Relaxed structures from a DFT study of Sb substituting for Si at the Σ11 (113)[1-10] symmetric tilt grain boundary in fluorite CoSi2

They can include metastable forms and reference structures, such as a clean host or a free molecule. Learned potentials proposed many of the starting structures, and made any amorphous part.

A slab (Co60SbSi119, net moment 1.2 μB), relaxed in r2SCAN with the first 26 atoms held:
180
Lattice="9.3966 6.233 0 -5.638 6.233 0 0 0 36.9" pbc="T T F"
Si 1.898 6.158 16.86
Si 3.777 12.391 16.86
Si -1.894 6.297 16.988
Si 5.623 6.297 16.988
Co -0.006 2.196 17.152
Co 1.874 8.429 17.152
Si -3.769 4.502 17.34
Si 3.748 4.502 17.34
Si -0.004 4.662 17.339
Si 1.875 10.895 17.339
Co -3.834 6.801 18.39
Co 3.683 6.801 18.39
Co 0.057 6.857 18.439
Co 7.574 6.857 18.439
Si -1.757 2.994 18.504
Si 1.75 2.966 18.503
Si 0.123 9.226 18.504
Si 3.63 9.199 18.503
Si -3.775 4.689 19.567
Si 3.742 4.689 19.567
Si 0.009 4.753 19.599
Si 1.889 10.986 19.599
Si -1.894 6.41 19.857
Si 5.624 6.41 19.857
Si 0.006 0.122 19.954
Si 1.886 6.355 19.954
Si -0.045 3.308 6.503
Si 1.833 9.541 6.502
Co 0.043 5.592 6.836
Co 7.561 5.593 6.836
Si 0.108 7.9 7.226
Si 7.625 7.9 7.226
Si 1.733 1.737 7.258
Si 3.613 7.972 7.258
Si -1.783 6.137 7.972
Si 5.735 6.137 7.973
Si -5.604 6.228 7.971
Si 1.913 6.228 7.971
Co -1.922 8.365 8.243
Co 5.595 8.366 8.242
Co -0.018 2.237 8.615
Co 1.861 8.47 8.614
Si -3.781 4.383 8.698
Si 3.736 4.382 8.699
Si 0.026 4.478 8.771
Si 1.905 10.711 8.771
Si -1.976 2.722 9.588
Si 1.931 2.734 9.623
Si -0.096 8.956 9.588
Si 3.809 8.967 9.623
Co -1.923 5.003 9.905
Co 1.917 5.004 9.946
Co 5.594 5.003 9.906
Co 3.797 11.236 9.946
Si -1.897 7.275 10.334
Si 5.621 7.276 10.334
Si -0.006 0.995 10.457
Si 1.873 7.229 10.457
Si -0.017 5.571 11.12
Si 7.501 5.571 11.12
Si -3.75 5.572 11.176
Si 3.767 5.572 11.176
Co 1.9 1.593 11.616
Co -0.039 7.818 11.599
Co 3.779 7.826 11.616
Co 7.478 7.819 11.598
Si -1.896 3.874 11.955
Si 1.89 3.88 11.966
Si 5.621 3.873 11.955
Si 3.769 10.113 11.966
Si -0.014 2.16 12.794
Si -1.883 8.397 12.834
Si 1.866 8.393 12.794
Si 5.634 8.397 12.834
Co -0.008 4.467 13.11
Co 1.871 10.7 13.11
Co -3.758 4.452 13.177
Co 3.759 4.452 13.177
Si -3.767 6.714 13.621
Si 0 6.716 13.613
Si 3.751 6.714 13.621
Si 7.517 6.715 13.613
Si -1.875 5.024 14.346
Si 1.865 5.026 14.338
Si 5.642 5.024 14.346
Si 3.744 11.259 14.338
Co -0.007 1.048 14.874
Co -1.88 7.261 14.885
Co 1.873 7.281 14.874
Co 5.637 7.261 14.885
Si 3.762 3.315 15.136
Si -0.011 3.357 15.059
Si 5.642 9.548 15.136
Si 1.868 9.59 15.059
Si 1.945 1.595 16.057
Si -0.081 7.85 16.075
Si 3.825 7.828 16.057
Si 7.436 7.85 16.076
Co -1.856 3.929 16.399
Co 1.845 3.88 16.38
Co 5.661 3.929 16.399
Co 3.724 10.113 16.38
Co 1.87 4.017 20.519
Co -1.876 4.077 20.496
Co 5.641 4.082 20.501
Co 3.748 10.249 20.518
Si 1.879 1.738 20.758
Si -0.006 8.002 20.758
Si 3.757 7.97 20.76
Si 7.512 7.999 20.756
Si -0.013 3.452 21.743
Si 5.644 9.688 21.739
Si 3.765 3.465 21.752
Si 1.865 9.692 21.752
Co -0.004 1.178 21.947
Co -1.882 7.418 21.929
Co 1.874 7.415 21.95
Co 5.637 7.41 21.93
Si -1.886 5.173 22.514
Si 1.878 5.166 22.511
Si 5.628 5.169 22.529
Si 3.752 11.394 22.513
Si -3.757 6.844 23.198
Si -0.009 6.868 23.226
Si 3.759 6.851 23.199
Si 7.512 6.859 23.218
Co -3.761 4.588 23.715
Co -0.003 4.604 23.699
Co 3.754 4.601 23.74
Co 1.872 10.837 23.719
Si -0.009 2.302 24.008
Si -1.894 8.525 24.027
Si 1.864 8.537 24.014
Si 5.63 8.518 24.031
Si -1.874 4.019 24.884
Si 1.864 4.007 24.883
Si 5.64 4.058 24.929
Si 3.753 10.238 24.88
Co 1.843 1.697 25.216
Co 3.723 7.944 25.211
Co 0.005 7.999 25.243
Co 7.534 7.967 25.236
Si -3.761 5.693 25.704
Si 0.02 5.74 25.663
Si 3.75 5.716 25.732
Si 7.545 5.721 25.694
Si -1.891 7.396 26.414
Si 5.633 7.43 26.419
Si -0.017 1.156 26.499
Si 1.852 7.398 26.488
Co 1.823 5.127 26.931
Co -1.821 5.158 26.899
Co 3.747 11.33 26.937
Co 5.687 5.211 26.961
Si 1.805 2.822 27.162
Si -1.878 2.853 27.23
Si 3.732 9.014 27.193
Si -0.013 9.116 27.244
Si -3.668 4.561 28.03
Si 3.801 4.619 28.024
Si -0.071 4.541 28.137
Si 1.863 10.694 28.06
Co -1.958 8.605 28.321
Co 5.599 8.552 28.402
Co -0.016 2.296 28.58
Co 1.823 8.497 28.555
Si 0.095 0.063 28.875
Si -1.866 6.336 28.907
Si 1.83 6.275 28.937
Co 1.89 3.965 29.211
Co 3.798 10.191 29.242
Sb 5.984 6.139 29.534
Si 3.737 7.897 29.621
Si -0.149 8.043 29.571
Si 1.932 1.706 29.696
Si 7.486 8.339 29.681
Co 3.642 5.625 30.019
Co -3.739 5.7 29.97
Si 3.812 3.413 30.469
Si 5.743 9.777 30.489

A slab (Co60SbSi119), relaxed in r2SCAN with the first 26 atoms held:
180
Lattice="9.3966 6.233 0 -5.638 6.233 0 0 0 36.9" pbc="T T F"
Si 1.898 6.158 16.86
Si 3.777 12.391 16.86
Si -1.894 6.297 16.988
Si 5.623 6.297 16.988
Co -0.006 2.196 17.152
Co 1.874 8.429 17.152
Si -3.769 4.502 17.34
Si 3.748 4.502 17.34
Si -0.004 4.662 17.339
Si 1.875 10.895 17.339
Co -3.834 6.801 18.39
Co 3.683 6.801 18.39
Co 0.057 6.857 18.439
Co 7.574 6.857 18.439
Si -1.757 2.994 18.504
Si 1.75 2.966 18.503
Si 0.123 9.226 18.504
Si 3.63 9.199 18.503
Si -3.775 4.689 19.567
Si 3.742 4.689 19.567
Si 0.009 4.753 19.599
Si 1.889 10.986 19.599
Si -1.894 6.41 19.857
Si 5.624 6.41 19.857
Si 0.006 0.122 19.954
Si 1.886 6.355 19.954
Sb 1.838 9.451 6.037
Si -0.063 3.266 6.5
Co 0.017 5.541 6.841
Co 7.584 5.609 6.875
Si 7.627 7.894 7.25
Si 1.729 1.732 7.271
Si 0.062 7.812 7.262
Si 3.675 7.843 7.313
Si 1.902 6.167 7.944
Si -1.818 6.113 7.971
Si -5.588 6.234 7.992
Si 5.744 6.151 7.976
Co -1.928 8.354 8.257
Co 5.611 8.374 8.273
Co 1.872 8.45 8.508
Co -0.012 2.234 8.643
Si -3.771 4.384 8.713
Si 3.736 4.365 8.703
Si 0.016 4.465 8.784
Si 1.91 10.682 8.781
Si -1.969 2.727 9.609
Si 1.935 2.739 9.637
Si -0.062 8.949 9.572
Si 3.786 8.966 9.615
Co -1.917 5.005 9.932
Co 1.918 5.016 9.944
Co 5.593 4.996 9.891
Co 3.8 11.232 9.948
Si -1.891 7.277 10.34
Si 5.62 7.272 10.345
Si 1.872 7.268 10.407
Si -0.006 0.985 10.474
Si -0.007 5.579 11.123
Si 7.498 5.564 11.116
Si -3.75 5.571 11.184
Si 3.768 5.573 11.169
Co 1.9 1.593 11.623
Co -0.027 7.823 11.591
Co 3.77 7.823 11.608
Co 7.479 7.811 11.609
Si 5.625 3.873 11.948
Si -1.896 3.868 11.969
Si 1.892 3.883 11.967
Si 3.765 10.107 11.965
Si -0.013 2.161 12.8
Si -1.875 8.396 12.829
Si 1.868 8.393 12.79
Si 5.627 8.394 12.832
Co -0.005 4.467 13.113
Co 1.871 10.702 13.114
Co -3.763 4.449 13.18
Co 3.763 4.453 13.173
Si -3.766 6.712 13.625
Si 0.002 6.719 13.606
Si 3.749 6.716 13.615
Si 7.516 6.714 13.621
Si -1.875 5.025 14.346
Si 1.869 5.03 14.334
Si 5.642 5.025 14.346
Si 3.743 11.258 14.341
Co -0.007 1.047 14.877
Co -1.878 7.262 14.884
Co 1.873 7.281 14.875
Co 5.635 7.261 14.885
Si 3.764 3.315 15.134
Si -0.012 3.357 15.061
Si 5.64 9.546 15.137
Si 1.869 9.589 15.058
Si 1.947 1.595 16.058
Si -0.08 7.849 16.075
Si 3.824 7.828 16.057
Si 7.435 7.85 16.076
Co -1.856 3.929 16.399
Co 1.845 3.881 16.378
Co 5.661 3.929 16.399
Co 3.724 10.112 16.382
Co 1.869 4.016 20.518
Co -1.876 4.078 20.499
Co 5.641 4.079 20.499
Co 3.748 10.249 20.518
Si 1.878 1.738 20.76
Si -0.006 8 20.758
Si 3.758 7.971 20.759
Si 7.511 7.999 20.758
Si -0.013 3.453 21.745
Si 3.764 3.459 21.744
Si 1.866 9.686 21.745
Si 5.643 9.692 21.745
Co -0.004 1.18 21.95
Co -1.882 7.415 21.93
Co 1.876 7.413 21.95
Co 5.636 7.415 21.93
Si -1.888 5.171 22.52
Si 1.877 5.164 22.509
Si 5.63 5.171 22.52
Si 3.756 11.396 22.51
Si -3.758 6.849 23.204
Si 3.76 6.849 23.204
Si -0.007 6.861 23.22
Si 7.511 6.861 23.221
Co -3.765 4.594 23.724
Co -0.002 4.601 23.703
Co 3.752 4.593 23.724
Co 1.878 10.834 23.704
Si -0.01 2.301 24.013
Si -1.892 8.521 24.03
Si 1.869 8.535 24.013
Si 5.626 8.521 24.03
Si -1.874 4.027 24.89
Si 1.869 4.009 24.886
Si 5.643 4.027 24.89
Si 3.748 10.243 24.887
Co 1.843 1.705 25.225
Co 3.723 7.938 25.225
Co 0.011 7.976 25.238
Co 7.529 7.976 25.238
Si -3.77 5.705 25.711
Si 0.033 5.728 25.675
Si 3.747 5.705 25.711
Si 7.55 5.728 25.675
Si -1.886 7.407 26.418
Si 5.631 7.407 26.418
Si -0.025 1.166 26.505
Si 1.855 7.399 26.505
Co 1.842 5.126 26.945
Co -1.815 5.176 26.904
Co 5.702 5.177 26.904
Co 3.721 11.359 26.945
Si 1.808 2.824 27.177
Si -1.876 2.875 27.232
Si 0.004 9.108 27.232
Si 3.687 9.057 27.177
Si -3.681 4.613 28.015
Si 3.836 4.613 28.015
Si -0.068 4.55 28.167
Si 1.812 10.783 28.167
Co -1.944 8.599 28.337
Co 5.573 8.599 28.337
Co -0.043 2.297 28.575
Co 1.836 8.53 28.575
Si 0.012 0.059 28.933
Si -1.862 6.331 28.939
Si 1.891 6.292 28.933
Si 5.655 6.331 28.939
Co 1.912 3.968 29.231
Co 3.792 10.201 29.231
Si -0.124 8.045 29.567
Si 7.393 8.045 29.568
Si 1.912 1.696 29.655
Si 3.791 7.929 29.655
Co -3.761 5.688 29.97
Co 3.756 5.688 29.97
Si 3.922 3.503 30.416
Si 5.802 9.737 30.416
